Relaxed point defects in ZnSnO3 (R3c)

Each is one defect in a periodic cell, named by the atoms that it adds and removes. Nearby atoms may have rearranged, and its site needn't be the most stable one. Unless it was free, the lattice is the bulk crystal's, which may come from another functional.

One interstitial F atom (FO48Sn16Zn16, charge -1), loosely relaxed in r2SCAN:
81
Lattice="-5.2697 -9.1274 0 -10.5394 0 0 -5.2697 -3.0425 -9.3479" pbc="T T T"
Zn -18.422 -7.645 -9.332
Zn -13.152 -7.597 -9.306
Sn -18.423 -10.656 -8.672
Sn -13.209 -10.68 -8.653
Sn -15.792 -6.066 -8.627
Sn -10.507 -6.141 -8.628
O -9.687 -10.794 -7.726
O -17.696 -9.019 -7.681
O -12.326 -6.261 -7.655
O -9.811 -4.46 -7.704
O -12.136 -3.015 -7.703
O -6.877 -2.998 -7.664
O -14.974 -10.808 -7.641
O -14.757 -7.536 -7.646
O -7.003 -6.23 -7.609
O -15.04 -4.44 -7.645
O -12.529 -9.146 -7.503
O -9.424 -7.484 -7.534
Zn -10.573 -9.065 -7.354
Zn -15.81 -9.12 -7.039
Zn -13.167 -4.575 -7.021
Zn -7.919 -4.569 -6.973
Sn -13.17 -7.608 -6.271
Sn -7.869 -7.597 -6.254
Sn -10.554 -3.05 -6.322
Sn -5.253 -3.007 -6.333
O -11.219 -10.463 -5.418
O -16.585 -7.835 -5.388
O -8.766 -3.252 -5.386
O -16.553 -10.562 -5.32
O -14.177 -9.072 -5.258
O -8.868 -9.039 -5.256
O -11.388 -7.687 -5.303
O -13.95 -5.977 -5.29
O -8.607 -5.938 -5.303
O -11.61 -4.502 -5.34
O -6.259 -4.46 -5.293
O -14.024 -3.188 -5.313
Zn -13.13 -10.674 -4.935
Zn -18.428 -10.635 -4.665
Zn -5.302 -6.114 -4.714
Zn -10.497 -6.022 -4.688
Sn -10.537 -9.077 -4.021
Sn -15.794 -9.139 -3.95
Sn -13.208 -4.555 -3.95
Sn -7.841 -4.536 -3.896
O -7.18 -2.616 -3.348
O -6.786 -6.225 -3.196
O -7.041 -9.337 -2.981
O -15.042 -7.503 -2.97
O -9.768 -7.472 -2.99
O -12.129 -5.979 -2.971
O -9.678 -4.716 -3.001
O -12.438 -2.951 -2.967
O -4.225 -1.421 -3.006
O -12.247 -9.181 -2.908
O -4.473 -4.655 -2.919
O -9.585 -1.462 -2.922
Zn -5.36 -2.932 -2.54
Zn -7.894 -7.651 -2.391
Zn -13.171 -7.555 -2.352
Zn -10.555 -3.064 -2.31
F -7.105 -4.328 -1.841
Sn -7.916 -1.508 -1.716
Sn -10.514 -6.09 -1.625
Sn -5.316 -6.079 -1.626
Sn -2.654 -1.549 -1.616
O -8.7 -9.054 -0.654
O -6.355 -7.606 -0.696
O -13.976 -6.282 -0.71
O -6.109 -1.848 -0.749
O -13.905 -9.049 -0.648
O -11.521 -7.559 -0.621
O -8.747 -6.251 -0.629
O -11.266 -4.457 -0.639
O -3.643 -3.029 -0.616
O -8.941 -2.937 -0.629
O -11.42 -1.69 -0.619
Zn -15.797 -9.133 -0.067
Zn -5.316 -0.093 -0.06
O -5.808 -4.928 -0.026

One interstitial F atom (FO48Sn16Zn16, charge +1), loosely relaxed in r2SCAN:
81
Lattice="-5.2697 -9.1274 0 -10.5394 0 0 -5.2697 -3.0425 -9.3479" pbc="T T T"
Zn -13.192 -7.638 -9.345
Zn -10.571 -3.054 -9.336
Sn -15.797 -6.107 -8.664
Sn -18.464 -10.665 -8.639
Sn -13.209 -10.67 -8.63
Sn -10.557 -6.084 -8.644
O -9.771 -10.884 -7.76
O -14.992 -10.827 -7.652
O -17.711 -9.016 -7.679
O -14.772 -7.575 -7.673
O -9.48 -7.53 -7.659
O -7.049 -6.17 -7.715
O -15.012 -4.515 -7.691
O -9.831 -4.455 -7.666
O -12.176 -2.998 -7.653
O -6.882 -3.007 -7.672
O -12.439 -9.071 -7.614
O -12.317 -6.295 -7.641
Zn -10.54 -9.101 -7.297
Zn -15.822 -9.14 -7.021
Zn -13.154 -4.615 -7.001
Zn -7.957 -4.524 -7.017
Sn -7.816 -7.492 -6.395
Sn -5.249 -3.141 -6.394
Sn -13.19 -7.638 -6.279
Sn -10.582 -3.051 -6.3
O -9.603 -9.626 -5.533
O -16.612 -7.728 -5.357
O -8.669 -5.954 -5.36
F -11.556 -10.773 -5.298
O -16.577 -10.552 -5.303
O -14.252 -9.082 -5.314
O -13.936 -5.998 -5.324
O -11.614 -4.516 -5.317
O -6.319 -4.504 -5.333
O -14.075 -3.241 -5.317
O -8.8 -3.242 -5.327
O -11.439 -7.773 -5.239
O -8.442 -8.846 -5.022
Zn -10.545 -6.079 -4.691
Zn -5.272 -6.059 -4.676
Zn -13.136 -1.658 -4.578
Zn -8.159 -1.563 -4.558
Sn -15.86 -9.098 -3.961
Sn -13.206 -4.608 -3.953
Sn -7.926 -4.58 -3.965
Sn -10.642 -9.081 -3.845
O -12.42 -9.334 -3.001
O -15.083 -7.494 -2.976
O -9.805 -7.489 -2.962
O -12.177 -6.047 -2.953
O -6.897 -6.04 -2.996
O -9.727 -4.743 -3.002
O -4.456 -4.732 -2.98
O -12.479 -2.944 -2.989
O -7.185 -2.948 -2.98
O -9.551 -1.467 -2.972
O -4.272 -1.438 -2.984
O -7.015 -9.291 -2.876
Zn -10.581 -3.058 -2.361
Zn -5.291 -3.042 -2.355
Zn -13.222 -7.617 -2.308
Zn -7.921 -7.614 -2.335
Sn -10.561 -6.087 -1.614
Sn -5.307 -6.089 -1.633
Sn -7.942 -1.559 -1.596
Sn -2.655 -1.523 -1.593
O -13.938 -9.031 -0.669
O -11.605 -7.573 -0.66
O -11.318 -4.458 -0.663
O -8.952 -3.037 -0.665
O -3.702 -3.001 -0.664
O -11.386 -1.707 -0.662
O -6.141 -1.698 -0.657
O -8.693 -9.038 -0.627
O -6.35 -7.538 -0.644
O -14.071 -6.263 -0.628
O -8.779 -6.268 -0.639
O -6.04 -4.487 -0.611
Zn -15.839 -9.123 -0.097
Zn -13.197 -4.581 -0.08

One interstitial F atom (FO48Sn16Zn16, charge +3), loosely relaxed in r2SCAN:
81
Lattice="-5.2697 -9.1274 0 -10.5394 0 0 -5.2697 -3.0425 -9.3479" pbc="T T T"
Zn -15.728 -3.059 -9.313
Zn -15.601 -11.924 -9.2
Sn -18.403 -10.65 -8.656
Sn -13.034 -10.608 -8.652
Sn -15.761 -6.1 -8.646
Sn -10.467 -6.165 -8.546
O -14.882 -10.823 -7.718
O -9.638 -10.842 -7.683
O -17.643 -9.032 -7.666
O -12.348 -8.999 -7.668
O -14.726 -7.58 -7.719
O -9.42 -7.621 -7.681
O -12.29 -6.259 -7.665
O -7.055 -6.266 -7.731
O -14.997 -4.463 -7.684
O -9.745 -4.439 -7.723
O -12.049 -2.985 -7.705
O -6.814 -2.994 -7.674
Zn -10.481 -9.171 -7.032
Zn -15.77 -9.126 -7.027
Zn -13.116 -4.553 -7.045
Zn -7.85 -4.566 -7.022
Sn -13.161 -7.593 -6.326
Sn -7.86 -7.62 -6.297
Sn -10.493 -3.064 -6.284
Sn -5.215 -3.068 -6.307
O -16.513 -10.526 -5.4
O -14.207 -9.079 -5.394
O -11.352 -7.714 -5.387
O -13.909 -5.966 -5.36
O -8.621 -5.97 -5.365
O -8.689 -3.214 -5.363
O -11.243 -10.545 -5.345
O -8.927 -9.086 -5.318
O -16.617 -7.763 -5.346
O -11.548 -4.507 -5.346
O -6.268 -4.52 -5.34
O -13.971 -3.196 -5.334
Zn -18.368 -10.642 -4.785
Zn -13.145 -10.633 -4.812
Zn -15.771 -6.089 -4.68
Zn -10.491 -6.056 -4.685
Sn -10.594 -9.055 -4.054
Sn -15.801 -9.121 -4.001
Sn -13.144 -4.582 -3.992
Sn -7.849 -4.565 -3.977
O -12.391 -9.305 -3.113
O -9.576 -1.542 -3.095
F -4.217 -1.496 -3.091
O -7.086 -9.335 -3.046
O -9.77 -7.559 -2.977
O -15.021 -7.524 -3.013
O -6.827 -6.054 -3.001
O -12.087 -6.046 -3.024
O -9.656 -4.754 -3.045
O -4.388 -4.781 -3.027
O -12.452 -2.926 -3.003
O -7.08 -2.933 -2.956
Zn -13.138 -7.602 -2.355
Zn -7.873 -7.619 -2.356
Zn -10.571 -3.116 -2.366
Zn -5.256 -3.216 -2.291
Sn -8.049 -1.515 -1.771
Sn -10.487 -6.08 -1.655
Sn -5.215 -6.127 -1.636
Sn -2.524 -1.541 -1.588
O -5.548 -1.067 -1.127
O -13.888 -9 -0.726
O -8.531 -8.978 -0.709
O -6.219 -7.583 -0.664
O -11.525 -7.526 -0.654
O -8.68 -6.259 -0.691
O -13.951 -6.243 -0.678
O -5.957 -4.461 -0.655
O -11.269 -4.444 -0.707
O -8.942 -3.014 -0.715
O -3.721 -2.974 -0.734
O -11.303 -1.686 -0.654
O -6.48 -1.813 -0.382
Zn -13.129 -4.56 -0.01
Zn -7.867 -4.543 -0.048

One interstitial F atom (FO48Sn16Zn16, atomic moments summing to 0.9 μB), loosely relaxed in r2SCAN:
81
Lattice="-5.2697 -9.1274 0 -10.5394 0 0 -5.2697 -3.0425 -9.3479" pbc="T T T"
Zn -13.249 -7.595 -9.217
Sn -18.431 -10.66 -8.664
Sn -13.188 -10.666 -8.654
Sn -15.829 -6.062 -8.634
Sn -10.499 -6.063 -8.607
O -14.973 -10.803 -7.665
O -9.683 -10.797 -7.696
O -17.705 -9.011 -7.696
O -12.33 -6.272 -7.691
O -15.053 -4.445 -7.655
O -9.784 -4.428 -7.688
O -12.132 -3.014 -7.701
O -6.86 -2.982 -7.675
O -12.486 -9.069 -7.587
O -14.775 -7.527 -7.646
O -9.489 -7.531 -7.602
O -7.058 -6.236 -7.647
Zn -10.566 -9.121 -7.088
Zn -15.821 -9.125 -7.039
Zn -13.174 -4.576 -7.03
Zn -7.901 -4.548 -6.978
Sn -13.179 -7.611 -6.262
Sn -7.891 -7.606 -6.291
Sn -10.553 -3.037 -6.314
Sn -5.253 -3.02 -6.323
O -11.247 -10.484 -5.391
O -16.616 -7.822 -5.388
O -8.758 -3.245 -5.385
O -16.573 -10.554 -5.333
O -14.196 -9.093 -5.305
O -8.914 -9.051 -5.303
O -11.387 -7.727 -5.318
O -13.942 -5.971 -5.314
O -8.638 -5.962 -5.326
O -11.597 -4.511 -5.35
O -6.284 -4.486 -5.332
O -14.023 -3.198 -5.319
Zn -13.146 -10.676 -4.806
Zn -7.908 -10.635 -4.674
Zn -15.839 -6.11 -4.747
Zn -10.52 -6.048 -4.676
Sn -15.805 -9.152 -3.972
Sn -10.538 -9.091 -3.988
Sn -13.19 -4.556 -3.959
Sn -7.868 -4.556 -3.946
O -7.175 -2.721 -3.273
O -6.801 -6.152 -3.15
O -7.05 -9.31 -2.995
O -15.011 -7.523 -3.027
O -9.774 -7.471 -2.997
O -12.117 -5.996 -2.992
O -9.656 -4.711 -2.982
O -12.429 -2.944 -2.975
O -9.548 -1.468 -2.963
O -4.217 -1.433 -3.015
O -12.278 -9.238 -2.946
O -4.449 -4.686 -2.942
Zn -5.304 -2.962 -2.478
Zn -7.901 -7.625 -2.368
Zn -13.139 -7.585 -2.346
Zn -10.546 -3.048 -2.314
Sn -5.255 -6.151 -1.696
Sn -7.917 -1.524 -1.679
Sn -10.516 -6.081 -1.625
F -6.924 -4.238 -1.599
Sn -2.645 -1.532 -1.626
O -13.913 -9.044 -0.651
O -8.682 -9.037 -0.66
O -6.327 -7.589 -0.704
O -13.981 -6.294 -0.716
O -6.104 -1.791 -0.719
O -11.545 -7.556 -0.65
O -8.736 -6.249 -0.643
O -11.282 -4.458 -0.646
O -3.678 -3.014 -0.65
O -8.972 -2.943 -0.635
O -11.416 -1.681 -0.637
O -5.732 -4.885 -0.116
Zn -15.798 -9.134 -0.03
Zn -13.174 -4.597 -0.029
Zn -5.292 -0.04 -0.035

One interstitial F atom (FO48Sn16Zn16, charge +2, atomic moments summing to 0.9 μB), loosely relaxed in r2SCAN:
81
Lattice="-5.2697 -9.1274 0 -10.5394 0 0 -5.2697 -3.0425 -9.3479" pbc="T T T"
Zn -13.192 -7.641 -9.331
Zn -10.56 -3.059 -9.325
Sn -15.79 -6.097 -8.667
Sn -10.55 -6.068 -8.653
Sn -18.43 -10.673 -8.631
Sn -13.213 -10.669 -8.626
O -17.675 -8.999 -7.715
O -14.769 -7.569 -7.67
O -9.454 -7.513 -7.696
O -7.042 -6.116 -7.734
O -15.014 -4.489 -7.691
O -9.813 -4.451 -7.674
O -6.853 -2.973 -7.655
O -14.988 -10.836 -7.648
O -9.688 -10.844 -7.644
O -12.436 -9.072 -7.601
Zn -10.53 -9.101 -7.614
O -12.296 -6.302 -7.628
O -12.165 -3.013 -7.649
Zn -15.804 -9.145 -7.021
Zn -13.153 -4.625 -7.017
Zn -7.944 -4.487 -7.009
Sn -7.778 -7.466 -6.457
Sn -5.249 -3.138 -6.362
Sn -13.193 -7.64 -6.28
Sn -10.582 -3.065 -6.298
O -9.748 -9.279 -5.582
O -16.628 -7.754 -5.364
O -16.574 -10.559 -5.304
O -14.248 -9.099 -5.317
O -13.946 -5.982 -5.342
O -8.66 -6.017 -5.342
O -11.617 -4.524 -5.312
O -6.322 -4.521 -5.33
O -8.79 -3.27 -5.337
O -14.084 -3.201 -5.283
F -11.497 -10.772 -5.194
O -8.46 -8.994 -5.209
O -11.521 -7.751 -5.104
Zn -10.535 -6.078 -4.684
Zn -5.277 -6.084 -4.68
Zn -8.159 -1.59 -4.561
Zn -13.094 -1.679 -4.523
Sn -15.847 -9.111 -3.958
Sn -13.21 -4.616 -3.954
Sn -7.921 -4.599 -3.959
Sn -10.719 -9.09 -3.726
O -12.498 -9.336 -2.96
O -15.094 -7.494 -2.989
O -9.791 -7.503 -2.965
O -6.904 -6.06 -2.987
O -9.729 -4.766 -3.016
O -4.463 -4.736 -2.982
O -12.48 -2.957 -2.976
O -7.196 -2.958 -2.969
O -9.565 -1.49 -2.971
O -4.271 -1.435 -3.023
O -7.053 -9.306 -2.935
O -12.192 -6.038 -2.92
Zn -10.581 -3.083 -2.365
Zn -5.292 -3.045 -2.362
Zn -13.246 -7.596 -2.287
Zn -7.919 -7.628 -2.324
Sn -10.556 -6.086 -1.607
Sn -5.315 -6.092 -1.648
Sn -7.965 -1.569 -1.574
Sn -2.643 -1.525 -1.588
O -11.594 -7.585 -0.669
O -11.314 -4.449 -0.667
O -8.951 -3.051 -0.655
O -3.714 -2.998 -0.697
O -11.377 -1.696 -0.669
O -6.137 -1.696 -0.672
O -13.945 -9.03 -0.638
O -8.681 -9.034 -0.638
O -6.316 -7.532 -0.598
O -14.095 -6.279 -0.604
O -8.771 -6.271 -0.638
O -6.033 -4.515 -0.577
Zn -15.83 -9.135 -0.069
Zn -13.203 -4.583 -0.142

One interstitial Al atom (AlO48Sn16Zn16, charge +3), loosely relaxed in r2SCAN:
81
Lattice="-5.2697 -9.1274 0 -10.5394 0 0 -5.2697 -3.0425 -9.3479" pbc="T T T"
Zn -10.573 -12.147 -9.305
Zn -7.891 -7.586 -9.303
Zn -10.542 -3.064 -9.309
Sn -18.453 -10.642 -8.947
Sn -13.202 -10.615 -8.571
Sn -15.787 -6.072 -8.572
Sn -10.56 -6.108 -8.573
O -15.017 -10.79 -7.578
O -9.577 -10.767 -7.59
O -17.731 -9.133 -7.592
O -12.467 -8.999 -7.619
O -9.5 -7.592 -7.579
O -14.753 -7.514 -7.621
O -12.323 -6.276 -7.617
O -7.066 -6.265 -7.635
O -15.032 -4.412 -7.577
O -9.818 -4.432 -7.638
O -6.852 -2.966 -7.636
O -12.242 -2.893 -7.588
Zn -15.791 -9.051 -7.075
Zn -10.619 -9.131 -7.063
Zn -13.14 -4.615 -7.067
Zn -7.913 -4.555 -6.964
Zn -18.454 -10.642 -6.399
Sn -13.182 -7.599 -6.244
Sn -7.914 -7.581 -6.234
Sn -10.533 -3.042 -6.236
Sn -5.291 -3.045 -6.233
O -11.257 -10.491 -5.331
O -14.247 -9.091 -5.308
O -16.648 -7.82 -5.334
O -11.359 -7.773 -5.306
O -8.678 -5.96 -5.301
O -13.944 -5.933 -5.306
O -11.641 -4.484 -5.33
O -6.315 -4.516 -5.297
O -8.745 -3.194 -5.303
O -16.812 -10.659 -5.111
O -8.721 -9.21 -5.111
O -14.019 -2.928 -5.106
Zn -13.153 -10.64 -4.671
Zn -10.563 -6.052 -4.669
Zn -5.293 -6.103 -4.667
Al -2.643 -1.511 -4.029
Sn -15.815 -9.134 -3.937
Sn -10.536 -9.108 -3.933
Sn -7.914 -4.556 -3.922
Sn -13.198 -4.55 -3.934
O -12.336 -9.303 -3.002
O -15.091 -7.475 -3.003
O -9.766 -7.491 -2.981
O -12.123 -6.006 -3.002
O -6.89 -6.05 -2.981
O -9.719 -4.691 -2.98
O -4.442 -4.69 -2.98
O -7.131 -2.918 -2.985
O -9.528 -1.481 -2.986
O -7.077 -9.379 -2.903
O -12.507 -2.865 -2.899
O -4.153 -1.419 -2.898
Zn -13.186 -7.591 -2.603
Zn -7.911 -7.612 -2.285
Zn -10.56 -3.026 -2.284
Zn -5.268 -3.026 -2.286
Sn -10.519 -6.061 -1.629
Sn -5.306 -6.059 -1.63
Sn -7.913 -1.543 -1.632
Sn -2.643 -1.515 -1.326
O -14.008 -9.047 -0.712
O -11.517 -7.59 -0.71
O -14.022 -6.165 -0.715
O -8.671 -8.972 -0.564
O -6.309 -7.528 -0.603
O -8.764 -6.246 -0.613
O -11.291 -4.46 -0.604
O -6.028 -4.449 -0.614
O -8.95 -2.972 -0.612
O -3.707 -3.009 -0.56
O -11.355 -1.687 -0.562
O -6.139 -1.68 -0.605
Zn -7.917 -4.556 0

One interstitial Al atom (AlO48Sn16Zn16, charge +1), loosely relaxed in r2SCAN:
81
Lattice="-5.2697 -9.1274 0 -10.5394 0 0 -5.2697 -3.0425 -9.3479" pbc="T T T"
Zn -15.791 -12.158 -9.324
Zn -7.938 -7.577 -9.336
Zn -15.758 -3.061 -9.341
Sn -18.426 -10.649 -8.651
Sn -13.193 -10.649 -8.636
Sn -15.797 -6.096 -8.635
Sn -10.553 -6.097 -8.532
O -15.014 -10.772 -7.718
O -9.69 -10.792 -7.713
O -17.711 -9.025 -7.65
O -12.447 -9.014 -7.711
O -9.485 -7.624 -7.746
O -15.031 -4.451 -7.698
O -9.843 -4.403 -7.678
O -12.191 -2.979 -7.655
O -14.84 -7.524 -7.573
O -12.349 -6.27 -7.643
O -6.877 -2.995 -7.635
O -7.004 -6.186 -7.53
Zn -7.974 -4.526 -7.1
Zn -15.854 -9.128 -7.009
Zn -10.571 -9.144 -7.027
Zn -13.171 -4.579 -6.999
Sn -5.216 -3.004 -6.358
Sn -13.193 -7.652 -6.339
Sn -7.968 -7.625 -6.324
Sn -10.626 -2.982 -6.337
O -8.996 -6.05 -5.549
O -8.823 -3.123 -5.468
O -11.429 -7.877 -5.379
O -11.641 -4.474 -5.351
O -11.28 -10.557 -5.339
O -16.579 -10.516 -5.279
O -14.23 -9.084 -5.338
O -8.959 -9.09 -5.335
O -16.747 -7.826 -5.304
O -13.87 -5.98 -5.342
O -6.014 -4.501 -5.258
O -14.008 -3.167 -5.323
Zn -15.737 -6.258 -5.225
Zn -10.845 -6.17 -4.718
Zn -7.884 -1.539 -4.706
Zn -7.907 -10.623 -4.648
Sn -8.569 -4.658 -4.098
Sn -10.522 -9.126 -3.969
Sn -15.773 -9.123 -3.932
Sn -13.216 -4.511 -3.948
Al -6.181 -4.404 -3.501
O -12.285 -9.322 -2.995
O -14.996 -7.53 -2.973
O -9.807 -7.415 -3.042
O -12.274 -6.066 -3.009
O -10.201 -4.655 -2.988
O -12.484 -2.874 -2.958
O -9.412 -1.512 -3.027
O -4.138 -1.336 -2.958
O -6.994 -9.196 -2.928
O -6.644 -6.014 -2.866
O -4.476 -4.559 -2.915
O -6.793 -2.854 -2.907
Zn -13.159 -7.689 -2.376
Zn -7.904 -7.495 -2.36
Zn -10.602 -2.914 -2.282
Zn -5.046 -2.747 -1.969
Sn -10.633 -6.081 -1.606
Sn -7.846 -1.548 -1.628
Sn -2.562 -1.414 -1.603
Sn -5.182 -6.198 -1.517
O -13.897 -9.038 -0.67
O -11.577 -7.586 -0.664
O -13.939 -6.241 -0.654
O -8.759 -6.236 -0.725
O -8.915 -3.029 -0.682
O -11.326 -1.694 -0.662
O -8.66 -8.985 -0.633
O -6.292 -7.599 -0.578
O -5.934 -4.475 -0.595
O -11.338 -4.477 -0.545
O -3.606 -2.87 -0.539
O -6.118 -1.673 -0.545
Zn -7.84 -4.59 -0.108

One interstitial Al atom (AlO48Sn16Zn16, charge +2, atomic moments summing to 0.8 μB), loosely relaxed in r2SCAN:
81
Lattice="-5.2697 -9.1274 0 -10.5394 0 0 -5.2697 -3.0425 -9.3479" pbc="T T T"
Zn -13.246 -7.662 -9.211
Zn -15.741 -3.123 -9.192
Sn -18.37 -10.667 -8.603
Sn -13.218 -10.671 -8.584
Sn -15.774 -6.112 -8.632
Sn -10.555 -6.099 -8.591
O -9.504 -7.603 -7.752
O -15.02 -10.81 -7.668
O -9.679 -10.839 -7.68
O -12.346 -6.262 -7.655
O -7.054 -6.278 -7.705
O -9.837 -4.429 -7.685
O -12.156 -3.053 -7.684
O -17.644 -9.043 -7.634
O -12.447 -9.038 -7.63
O -14.772 -7.56 -7.637
O -15.071 -4.478 -7.622
O -6.893 -3.013 -7.624
Zn -7.943 -4.601 -7.255
Zn -10.546 -9.158 -7.051
Zn -15.799 -9.126 -6.982
Zn -13.2 -4.581 -6.959
Sn -7.917 -7.635 -6.355
Sn -13.198 -7.59 -6.271
Sn -5.305 -3.057 -6.268
Sn -10.604 -3.024 -6.311
O -8.811 -6.002 -5.507
O -8.977 -9.071 -5.412
O -8.796 -3.094 -5.386
O -11.296 -10.558 -5.294
O -16.6 -10.54 -5.295
O -14.246 -9.054 -5.333
O -16.712 -7.769 -5.3
O -11.422 -7.761 -5.332
O -13.964 -5.953 -5.278
O -11.643 -4.477 -5.322
O -6.347 -4.533 -5.298
O -14.072 -3.197 -5.28
Zn -15.849 -6.123 -4.772
Zn -13.175 -10.581 -4.721
Zn -7.935 -10.628 -4.726
Zn -10.667 -6.072 -4.681
Sn -8.139 -4.594 -4.243
Sn -15.803 -9.135 -3.966
Sn -10.523 -9.07 -4.025
Sn -13.24 -4.522 -3.916
O -4.026 -1.238 -3.074
O -12.285 -9.391 -3.017
O -14.973 -7.485 -3.03
O -9.797 -7.441 -3.037
O -12.184 -6.003 -2.983
O -6.996 -5.918 -3.041
O -9.752 -4.72 -3.046
O -9.473 -1.502 -3.016
O -6.964 -9.161 -2.906
O -7.153 -3.106 -2.918
O -12.445 -2.906 -2.944
O -4.565 -4.545 -2.832
Zn -13.04 -7.681 -2.405
Al -6.29 -4.491 -2.361
Zn -10.55 -3.057 -2.36
Zn -7.943 -7.548 -2.308
Zn -4.939 -2.565 -2.183
Sn -10.546 -6.087 -1.628
Sn -7.945 -1.525 -1.615
Sn -2.477 -1.413 -1.6
Sn -5.035 -6.479 -1.369
O -13.928 -8.974 -0.686
O -11.546 -7.614 -0.696
O -8.734 -6.277 -0.672
O -11.257 -4.45 -0.664
O -6.098 -1.761 -0.718
O -8.66 -9.026 -0.619
O -6.335 -7.717 -0.563
O -13.808 -6.22 -0.585
O -6.064 -4.641 -0.623
O -8.891 -3.018 -0.624
O -3.641 -2.874 -0.617
O -11.284 -1.701 -0.637
Zn -2.594 -4.466 -0.022
Zn -5.259 -0.036 -0.008

One interstitial Mg atom (MgO48Sn16Zn16, charge +2), loosely relaxed in r2SCAN:
81
Lattice="-5.2697 -9.1274 0 -10.5394 0 0 -5.2697 -3.0425 -9.3479" pbc="T T T"
Zn -7.896 -7.585 -9.31
Zn -10.519 -3.069 -9.314
Zn -5.303 -3.047 -9.308
Sn -18.447 -10.654 -8.933
Sn -13.179 -10.624 -8.573
Sn -15.787 -6.095 -8.576
Sn -10.561 -6.104 -8.575
O -14.989 -10.799 -7.598
O -9.563 -10.785 -7.59
O -17.732 -9.141 -7.595
O -12.441 -9.008 -7.614
O -9.503 -7.584 -7.603
O -14.753 -7.54 -7.617
O -12.328 -6.272 -7.615
O -7.061 -6.272 -7.627
O -15.032 -4.439 -7.601
O -9.806 -4.44 -7.631
O -6.843 -2.979 -7.628
O -12.225 -2.896 -7.593
Zn -15.795 -9.082 -7.034
Zn -10.584 -9.137 -7.023
Zn -13.144 -4.601 -7.029
Zn -7.904 -4.563 -6.969
Zn -18.433 -10.65 -6.362
Sn -13.174 -7.607 -6.248
Sn -7.924 -7.581 -6.243
Sn -5.283 -3.072 -6.239
Sn -10.508 -3.046 -6.242
O -11.256 -10.522 -5.32
O -14.236 -9.086 -5.299
O -16.659 -7.817 -5.324
O -11.366 -7.785 -5.296
O -13.927 -5.952 -5.298
O -8.681 -5.96 -5.3
O -11.614 -4.49 -5.323
O -6.314 -4.539 -5.298
O -8.723 -3.201 -5.302
O -16.701 -10.63 -5.204
O -8.804 -9.153 -5.206
O -14.027 -3.045 -5.202
Zn -13.152 -10.641 -4.665
Zn -15.815 -6.114 -4.664
Zn -10.562 -6.069 -4.66
Mg -2.642 -1.516 -4.049
Sn -15.823 -9.147 -3.932
Sn -10.526 -9.127 -3.928
Sn -7.907 -4.567 -3.926
Sn -13.184 -4.544 -3.93
O -12.337 -9.314 -3.002
O -15.084 -7.48 -3.006
O -9.761 -7.496 -2.979
O -6.885 -6.05 -2.969
O -12.114 -6.021 -3.004
O -9.703 -4.708 -2.969
O -4.439 -4.706 -2.982
O -7.131 -2.935 -2.971
O -9.514 -1.492 -2.986
O -7.019 -9.326 -2.832
O -12.472 -2.953 -2.828
O -4.229 -1.414 -2.829
Zn -13.181 -7.602 -2.6
Zn -7.902 -7.619 -2.283
Zn -10.549 -3.04 -2.293
Zn -5.264 -3.037 -2.291
Sn -10.516 -6.076 -1.625
Sn -5.295 -6.07 -1.626
Sn -7.91 -1.55 -1.627
Sn -2.635 -1.526 -1.381
O -14.005 -9.051 -0.714
O -11.515 -7.606 -0.712
O -14.008 -6.178 -0.72
O -8.645 -8.992 -0.55
O -6.275 -7.52 -0.568
O -8.746 -6.259 -0.62
O -11.283 -4.505 -0.566
O -6.025 -4.447 -0.624
O -8.953 -2.993 -0.624
O -3.703 -3.001 -0.553
O -11.363 -1.71 -0.554
O -6.163 -1.676 -0.569
Zn -7.909 -4.566 0

One interstitial B atom (BO48Sn16Zn16, charge +3), loosely relaxed in r2SCAN:
81
Lattice="-5.2697 -9.1274 0 -10.5394 0 0 -5.2697 -3.0425 -9.3479" pbc="T T T"
Sn -7.912 -4.566 -9.209
Sn -18.445 -10.651 -8.739
Sn -13.195 -10.551 -8.63
Sn -10.617 -6.153 -8.633
Sn -15.715 -6.12 -8.632
O -14.965 -10.819 -7.672
O -9.497 -7.556 -7.682
O -7.103 -6.07 -7.749
O -9.609 -4.509 -7.749
O -15.06 -4.447 -7.681
O -7.003 -3.117 -7.746
O -12.134 -2.949 -7.654
O -9.65 -10.832 -7.641
O -17.731 -9.052 -7.634
O -12.403 -9 -7.644
O -14.77 -7.578 -7.645
O -12.355 -6.239 -7.647
Zn -15.817 -9.135 -7.04
Zn -10.533 -9.132 -7.035
Zn -13.177 -4.553 -7.038
Zn -7.904 -4.567 -6.513
Sn -13.177 -7.606 -6.27
Sn -7.933 -7.56 -6.331
Sn -5.3 -3.091 -6.33
Sn -10.485 -3.048 -6.328
Zn -18.444 -10.642 -5.71
O -16.55 -10.551 -5.391
O -11.273 -10.572 -5.362
O -8.947 -9.059 -5.394
O -16.695 -7.777 -5.362
O -11.559 -4.48 -5.36
O -14.028 -3.214 -5.4
O -14.214 -9.088 -5.329
O -11.376 -7.766 -5.329
O -13.941 -5.971 -5.327
O -8.655 -5.983 -5.248
O -6.302 -4.509 -5.246
O -8.756 -3.208 -5.245
Zn -13.144 -10.629 -4.68
Zn -15.81 -6.128 -4.677
Zn -10.572 -6.071 -4.676
Sn -15.831 -9.17 -4.012
Sn -10.495 -9.128 -4.01
Sn -13.2 -4.525 -4.013
Sn -7.905 -4.565 -3.784
O -7.147 -9.476 -3.046
O -12.272 -9.313 -3.02
O -15.105 -7.535 -3.019
O -9.78 -7.521 -2.975
O -6.909 -6.116 -2.961
O -12.149 -5.969 -3.017
O -9.744 -4.658 -2.961
O -4.406 -4.706 -2.972
O -7.064 -2.926 -2.961
O -12.535 -2.768 -3.04
O -9.529 -1.463 -2.975
O -4.03 -1.454 -3.045
B -2.633 -1.523 -3.047
Zn -13.173 -7.605 -2.474
Zn -7.923 -7.751 -2.307
Zn -10.648 -2.963 -2.311
Zn -5.142 -2.985 -2.306
Sn -10.54 -6.052 -1.658
Sn -5.303 -6.105 -1.66
Sn -7.874 -1.54 -1.66
O -13.877 -9.032 -0.704
O -11.594 -7.503 -0.704
O -14.06 -6.292 -0.702
O -8.774 -6.223 -0.655
O -6.039 -4.491 -0.657
O -8.911 -2.985 -0.66
O -6.076 -1.685 -0.653
O -8.686 -8.978 -0.611
O -6.325 -7.594 -0.649
O -11.317 -4.427 -0.646
O -3.699 -3.032 -0.618
O -11.34 -1.688 -0.616
Zn -15.719 -9.105 -0.121
Zn -10.615 -9.065 -0.114
Zn -13.201 -4.657 -0.135
Zn -7.909 -4.564 -0.032
